Relaxed surfaces of W9O25 (P2/m)

Miller indices refer to the conventional cell with roughly a = 12.2 Å, b = 3.8 Å, c = 10.2 Å, beta = 99.0°. A slab's termination, or an adsorbate's site, needn't be the most stable one. Unless it was free, the lattice is the bulk crystal's, which may come from another functional.

A (100) slab (25 O and 9 W atoms), relaxed in RPBE:
34
Lattice="3.8323 0 0 0 10.591 0 0 0 27.6343" pbc="T T F"
O 0.002 1.019 7.262
W 0.002 0.911 8.962
O 0.002 9.57 9.224
O 1.918 0.935 9.257
O 0.002 2.928 9.394
O 1.918 7.801 9.867
O 0.002 5.914 10.042
W 0.002 7.897 10.071
W 0.002 4.168 10.705
O 1.918 4.211 10.782
O 0.002 1.02 11.357
O 0.002 8.282 11.806
O 0.002 3.566 12.524
W 0.002 1.431 13.061
O 1.918 1.591 13.268
O 0.002 6.377 13.813
W 0.002 8.352 13.797
O 1.918 8.352 13.797
O 0.002 10.328 13.781
O 1.918 4.522 14.326
W 0.002 4.683 14.533
O 0.002 2.548 15.07
O 0.002 8.423 15.788
O 0.002 5.094 16.237
O 1.918 1.903 16.812
W 0.002 1.946 16.889
W 0.002 8.808 17.523
O 0.002 0.2 17.552
O 1.918 8.903 17.727
O 0.002 3.186 18.2
O 1.918 5.179 18.337
O 0.002 7.135 18.37
W 0.002 5.203 18.632
O 0.002 5.095 20.332

A (100) slab with H added as an adsorbate (1 H, 50 O and 18 W atoms), relaxed in RPBE with the first 50 atoms held:
69
Lattice="7.6647 0 0 0 10.591 0 0 0 27.6343" pbc="T T F"
O 0.002 1.019 6.012
O 3.835 1.019 6.012
W 0.002 0.911 7.712
W 3.835 0.911 7.712
O 1.918 0.935 8.007
O 5.751 0.935 8.007
O 0.002 9.57 7.974
O 3.835 9.57 7.974
O 0.002 2.928 8.144
O 3.835 2.928 8.144
O 1.918 7.801 8.617
O 5.751 7.801 8.617
O 0.002 5.914 8.792
O 3.835 5.914 8.792
W 0.002 7.897 8.821
W 3.835 7.897 8.821
W 0.002 4.168 9.455
O 1.918 4.211 9.532
W 3.835 4.168 9.455
O 5.751 4.211 9.532
O 0.002 1.02 10.107
O 3.835 1.02 10.107
O 0.002 8.282 10.556
O 3.835 8.282 10.556
O 0.002 3.566 11.274
O 3.835 3.566 11.274
W 0.002 1.431 11.811
W 3.835 1.431 11.811
O 1.918 1.591 12.018
O 5.751 1.591 12.018
W 0.002 8.352 12.547
O 1.918 8.352 12.547
W 3.835 8.352 12.547
O 5.751 8.352 12.547
O 0.002 10.328 12.531
O 3.835 10.328 12.531
O 0.002 6.377 12.563
O 3.835 6.377 12.563
O 1.918 4.522 13.076
O 5.751 4.522 13.076
W 0.002 4.683 13.283
W 3.835 4.683 13.283
O 0.002 2.548 13.82
O 3.835 2.548 13.82
O 0.002 8.423 14.538
O 3.835 8.423 14.538
O 0.002 5.094 14.987
O 3.835 5.094 14.987
O 1.918 1.903 15.562
O 5.751 1.903 15.562
W 0.003 1.921 15.616
W 3.835 1.936 15.63
O 0.002 0.204 16.311
O 3.832 0.195 16.284
W 0.001 8.827 16.271
W 3.834 8.8 16.274
O 1.917 8.911 16.518
O 5.749 8.914 16.516
O 0 3.173 16.913
O 3.833 3.186 16.944
O 7.66 7.069 16.935
O 1.896 5.157 17.031
O 5.768 5.154 17.124
W 7.659 5.189 17.119
O 3.832 7.099 17.079
W 3.818 5.181 17.346
O 0.052 5.096 19.023
O 3.744 5.084 19.055
H 0.913 5.005 19.467

A (100) slab with H added as an adsorbate (1 H, 50 O and 18 W atoms), relaxed in RPBE with the first 50 atoms held:
69
Lattice="7.6647 0 0 0 10.591 0 0 0 27.6343" pbc="T T F"
O 0.002 1.019 6.012
O 3.835 1.019 6.012
W 0.002 0.911 7.712
W 3.835 0.911 7.712
O 1.918 0.935 8.007
O 5.751 0.935 8.007
O 0.002 9.57 7.974
O 3.835 9.57 7.974
O 0.002 2.928 8.144
O 3.835 2.928 8.144
O 1.918 7.801 8.617
O 5.751 7.801 8.617
O 0.002 5.914 8.792
O 3.835 5.914 8.792
W 0.002 7.897 8.821
W 3.835 7.897 8.821
W 0.002 4.168 9.455
O 1.918 4.211 9.532
W 3.835 4.168 9.455
O 5.751 4.211 9.532
O 0.002 1.02 10.107
O 3.835 1.02 10.107
O 0.002 8.282 10.556
O 3.835 8.282 10.556
O 0.002 3.566 11.274
O 3.835 3.566 11.274
W 0.002 1.431 11.811
W 3.835 1.431 11.811
O 1.918 1.591 12.018
O 5.751 1.591 12.018
W 0.002 8.352 12.547
O 1.918 8.352 12.547
W 3.835 8.352 12.547
O 5.751 8.352 12.547
O 0.002 10.328 12.531
O 3.835 10.328 12.531
O 0.002 6.377 12.563
O 3.835 6.377 12.563
O 1.918 4.522 13.076
O 5.751 4.522 13.076
W 0.002 4.683 13.283
W 3.835 4.683 13.283
O 0.002 2.548 13.82
O 3.835 2.548 13.82
O 0.002 8.423 14.538
O 3.835 8.423 14.538
O 0.002 5.094 14.987
O 3.835 5.094 14.987
O 1.918 1.903 15.562
O 5.751 1.903 15.562
W 0.004 1.896 15.605
W 3.836 1.918 15.642
O 0.002 0.144 15.899
O 3.834 0.164 16.261
W 3.834 8.75 16.286
W 0.002 8.654 16.438
O 1.935 8.811 16.515
O 5.735 8.811 16.515
O 0.002 3.07 17.034
O 3.834 3.135 16.973
O 1.912 5.069 17.143
O 5.757 5.069 17.143
O 3.835 7.06 17.097
O 0.002 6.992 17.175
W 3.834 5.144 17.423
W 0.002 5.02 17.471
H 0.002 9.572 17.922
O 3.834 5.075 19.122
O 0.002 4.96 19.168

A (100) slab with OH added as an adsorbate (1 H, 51 O and 18 W atoms), relaxed in RPBE with the first 50 atoms held:
70
Lattice="7.6647 0 0 0 10.591 0 0 0 27.6343" pbc="T T F"
O 0.002 1.019 6.012
O 3.835 1.019 6.012
W 0.002 0.911 7.712
W 3.835 0.911 7.712
O 1.918 0.935 8.007
O 5.751 0.935 8.007
O 0.002 9.57 7.974
O 3.835 9.57 7.974
O 0.002 2.928 8.144
O 3.835 2.928 8.144
O 1.918 7.801 8.617
O 5.751 7.801 8.617
O 0.002 5.914 8.792
O 3.835 5.914 8.792
W 0.002 7.897 8.821
W 3.835 7.897 8.821
W 0.002 4.168 9.455
O 1.918 4.211 9.532
W 3.835 4.168 9.455
O 5.751 4.211 9.532
O 0.002 1.02 10.107
O 3.835 1.02 10.107
O 0.002 8.282 10.556
O 3.835 8.282 10.556
O 0.002 3.566 11.274
O 3.835 3.566 11.274
W 0.002 1.431 11.811
W 3.835 1.431 11.811
O 1.918 1.591 12.018
O 5.751 1.591 12.018
W 0.002 8.352 12.547
O 1.918 8.352 12.547
W 3.835 8.352 12.547
O 5.751 8.352 12.547
O 0.002 10.328 12.531
O 3.835 10.328 12.531
O 0.002 6.377 12.563
O 3.835 6.377 12.563
O 1.918 4.522 13.076
O 5.751 4.522 13.076
W 0.002 4.683 13.283
W 3.835 4.683 13.283
O 0.002 2.548 13.82
O 3.835 2.548 13.82
O 0.002 8.423 14.538
O 3.835 8.423 14.538
O 0.002 5.094 14.987
O 3.835 5.094 14.987
O 1.918 1.903 15.562
O 5.751 1.903 15.562
W 0.001 1.925 15.607
W 3.833 1.925 15.647
O 0.006 0.16 15.899
O 3.837 0.178 16.27
W 3.846 8.762 16.277
W 0.024 8.75 16.437
O 1.952 8.844 16.488
O 5.726 8.852 16.495
O 0.003 3.095 17.021
O 3.837 3.132 16.983
O 0.01 6.972 16.985
O 1.929 5.073 17.119
O 5.744 5.076 17.117
O 3.839 7.074 17.103
W 0.003 5.095 17.41
W 3.835 5.162 17.419
O 0.041 9.443 18.238
H 6.914 9.761 18.696
O 0.002 5.099 19.112
O 3.838 5.096 19.12

A (100) slab (50 O and 18 W atoms), relaxed in RPBE with the first 50 atoms held:
68
Lattice="7.6647 0 0 0 10.591 0 0 0 27.6343" pbc="T T F"
O 0.002 1.019 6.012
O 3.835 1.019 6.012
W 0.002 0.911 7.712
W 3.835 0.911 7.712
O 1.918 0.935 8.007
O 5.751 0.935 8.007
O 0.002 9.57 7.974
O 3.835 9.57 7.974
O 0.002 2.928 8.144
O 3.835 2.928 8.144
O 1.918 7.801 8.617
O 5.751 7.801 8.617
O 0.002 5.914 8.792
O 3.835 5.914 8.792
W 0.002 7.897 8.821
W 3.835 7.897 8.821
W 0.002 4.168 9.455
O 1.918 4.211 9.532
W 3.835 4.168 9.455
O 5.751 4.211 9.532
O 0.002 1.02 10.107
O 3.835 1.02 10.107
O 0.002 8.282 10.556
O 3.835 8.282 10.556
O 0.002 3.566 11.274
O 3.835 3.566 11.274
W 0.002 1.431 11.811
W 3.835 1.431 11.811
O 1.918 1.591 12.018
O 5.751 1.591 12.018
W 0.002 8.352 12.547
O 1.918 8.352 12.547
W 3.835 8.352 12.547
O 5.751 8.352 12.547
O 0.002 10.328 12.531
O 3.835 10.328 12.531
O 0.002 6.377 12.563
O 3.835 6.377 12.563
O 1.918 4.522 13.076
O 5.751 4.522 13.076
W 0.002 4.683 13.283
W 3.835 4.683 13.283
O 0.002 2.548 13.82
O 3.835 2.548 13.82
O 0.002 8.423 14.538
O 3.835 8.423 14.538
O 0.002 5.094 14.987
O 3.835 5.094 14.987
O 1.918 1.903 15.562
O 5.751 1.903 15.562
W 3.834 1.949 15.643
W 0.002 1.951 15.644
O 0.002 0.202 16.301
O 3.835 0.202 16.302
W 0.002 8.813 16.273
W 3.834 8.812 16.273
O 1.918 8.907 16.473
O 5.751 8.907 16.473
O 0.002 3.189 16.953
O 3.835 3.189 16.951
O 1.918 5.182 17.09
O 5.751 5.182 17.09
O 0.002 7.144 17.13
O 3.835 7.144 17.13
W 0.002 5.216 17.39
W 3.835 5.214 17.39
O 0.002 5.106 19.089
O 3.835 5.103 19.089
